Relaxed structures: SrGeO3/Sr0.5Pb0.5TiO3 on SrTiO3(001)

Each layer is strained to the substrate's lattice, and an alloy is one ordered cell. In a superlattice, the layers' middles were held while the interfaces relaxed.

A superlattice of the two layers (Ge13O72Pb6Sr18Ti11), relaxed in r2SCAN:
120
Lattice="5.524 0 0 0 5.524 0 0 -0.0012 45.9057" pbc="T T T"
O 1.408 1.406 0.012
O 1.421 4.134 0.008
O 4.112 1.396 0.085
Ge 2.761 2.759 0.057
O 4.122 4.123 0.079
Ti 5.523 5.514 0.053
O 2.729 2.766 1.949
O 0.038 0.003 1.98
Pb 5.514 2.741 1.957
Sr 2.759 5.522 1.98
O 4.179 1.415 3.924
Ti 2.751 2.754 3.933
O 4.08 4.212 3.93
O 1.451 1.317 3.959
O 1.354 4.114 3.966
Ti 5.52 5.512 3.953
O 5.511 0.005 5.912
O 2.779 2.759 5.901
Pb 5.516 2.756 5.903
Sr 2.763 5.523 5.902
Ti 0 0 7.876
O 4.035 1.272 7.877
O 1.302 1.459 7.874
Ti 2.762 2.762 7.876
O 4.222 4.064 7.877
O 1.489 4.251 7.874
O 0.002 -0.001 9.845
Sr 2.762 -0.001 9.845
Pb 0 2.761 9.845
O 2.759 2.761 9.845
Ti 0 -0.001 11.814
O 1.489 1.272 11.815
O 4.222 1.459 11.812
Ti 2.762 2.761 11.814
O 1.302 4.063 11.815
O 4.035 4.251 11.812
Sr 2.762 -0.001 13.782
O 5.522 -0.001 13.782
Pb 0 2.761 13.782
O 2.765 2.761 13.782
O 1.315 1.447 15.737
Ti 2.759 2.761 15.75
O 1.48 4.239 15.737
Ti 0.002 5.523 15.75
O 4.048 1.283 15.762
O 4.21 4.076 15.764
Pb 0.007 2.759 17.737
O 2.727 2.76 17.721
O 0.036 5.522 17.721
Sr 2.761 5.522 17.723
O 4.147 1.385 19.634
O 4.096 4.186 19.636
O 1.422 1.335 19.702
Ti 2.777 2.76 19.674
O 1.372 4.134 19.702
Ti 0.005 5.522 19.675
Sr 2.768 5.521 21.631
Pb 0.031 2.76 21.68
O 2.818 2.76 21.666
O 5.457 5.522 21.666
O 1.379 1.379 23.461
Ge 2.773 2.76 23.519
O 1.387 4.149 23.46
Ge 5.523 5.522 23.518
O 4.131 1.369 23.593
O 4.14 4.143 23.592
Sr 0.011 2.76 25.388
O 2.645 2.761 25.387
O 0.115 5.522 25.387
Sr 2.753 5.521 25.392
O 4.143 1.38 27.169
O 4.143 4.141 27.17
O 1.381 1.379 27.334
Ge 2.765 2.76 27.253
O 1.381 4.141 27.335
Ge 5.522 5.522 27.253
O 5.391 -0.001 29.118
O 2.895 2.76 29.118
Sr 5.517 2.76 29.119
Sr 2.769 5.522 29.119
O 1.381 1.38 30.894
O 1.381 4.142 30.894
Ge 0 -0.001 30.984
Ge 2.762 2.761 30.984
O 4.143 1.38 31.074
O 4.143 4.142 31.074
O 0.138 -0.001 32.849
Sr 2.754 -0.001 32.849
Sr 0.008 2.761 32.849
O 2.624 2.761 32.849
O 4.143 1.38 34.624
O 4.143 4.142 34.624
Ge 0 -0.001 34.715
Ge 2.762 2.761 34.715
O 1.381 1.38 34.805
O 1.381 4.142 34.805
Sr 2.77 -0.001 36.58
O 5.386 -0.001 36.58
O 2.9 2.761 36.58
Sr 5.516 2.761 36.58
Ge 5.523 -0.001 38.443
O 1.38 1.379 38.362
Ge 2.764 2.762 38.448
O 1.381 4.143 38.361
O 4.145 1.379 38.531
O 4.144 4.143 38.53
Sr 2.755 -0.001 40.312
Sr 0.008 2.761 40.313
O 2.645 2.762 40.309
O 0.118 5.522 40.311
O 4.142 1.383 42.117
O 4.141 4.14 42.118
O 1.386 1.382 42.245
Ge 2.76 2.76 42.185
O 1.383 4.137 42.247
Ge 0.002 5.522 42.169
Sr 2.767 -0.001 44.036
O 5.46 0 44.014
Sr 5.521 2.756 44.041
O 2.847 2.759 44.054
